Crystal record: Cs3Li3Sb2 (R-3m)

Cs3Li3Sb2 was built from Cs3Li3As2 (R-3m; itself a constructed crystal) by replacing As by Sb.

HSE06: hybrid DFT (our DFT code), gave the structure
G0W0@PBEsol: many-body GW (VASP), at the HSE06 geometry
r2SCAN: meta-GGA DFT (our DFT code), relaxed for itself

Computing times, on virtual CPUs of a shared AMD EPYC server
Method | k-points | One run
HSE06 (our DFT code) | 5×5×5 | 41 s on 4 CPUs
r2SCAN (our DFT code) | 5×5×5 | 36 s on 1 CPU
r2SCAN+D3(BJ)-ATM (our DFT code) | 5×5×5 | 21 s on 1 CPU
SCAN+rVV10 (VASP) | 5×5×5 | not given
DD-r2SCANH (VASP) | 3×3×3 | not given
G0W0@PBEsol (VASP) | 3×3×3 | not given
evGW@r2SCAN (VASP) | 2×2×2 | not given
One run is the wall time to compute the 8-atom cell from scratch, at fixed geometry with those k-points, plus any analysis of its bands, orbitals and charges, which differs between methods. One run of DD-r2SCANH (VASP) leaves out the run for its permittivity.

The G0W0@PBEsol gap is rough, as its basis and k-mesh aren't fully converged. Spin-orbit coupling is left out of the properties listed below, though the crystal holds Sb.

{"space_group": "R-3m (No. 166, hexagonal axes)", "abc_angstrom": [6.786, 6.786, 24.032], "angles": [90, 90, 120], "sites": [["Li", "9d", 0, 0.5, 0.5], ["Sb", "6c", 0, 0, 0.2429], ["Cs", "3a", 0, 0, 0], ["Cs", "6c", 0, 0, 0.403]]}

At 0 K, HSE06 finds no imaginary vibration at the zone centre.

Property | Method and value
Band gap (eV) | HSE06 gives 1.67, G0W0@PBEsol gives 1.92, r2SCAN gives 1.56
Formation energy (eV/atom) | HSE06 gives −0.563, r2SCAN gives −0.634
Volume per atom (Å³) | HSE06 gives 39.94, r2SCAN gives 40.06
Harmonic-mean electron mass (m_e) | r2SCAN gives 0.222
Harmonic-mean hole mass (m_e) | r2SCAN gives 1.43

In HSE06 the gap is indirect. evGW@r2SCAN tends to overestimate gaps. The self-consistent evGW@r2SCAN in the program VASP gives a band gap of 2.46 eV. LDA in our DFT code disagrees on the volume per atom, giving 35.94 Å³. All-electron WC in the program FLEUR disagrees on the band gap, giving 1.03 eV.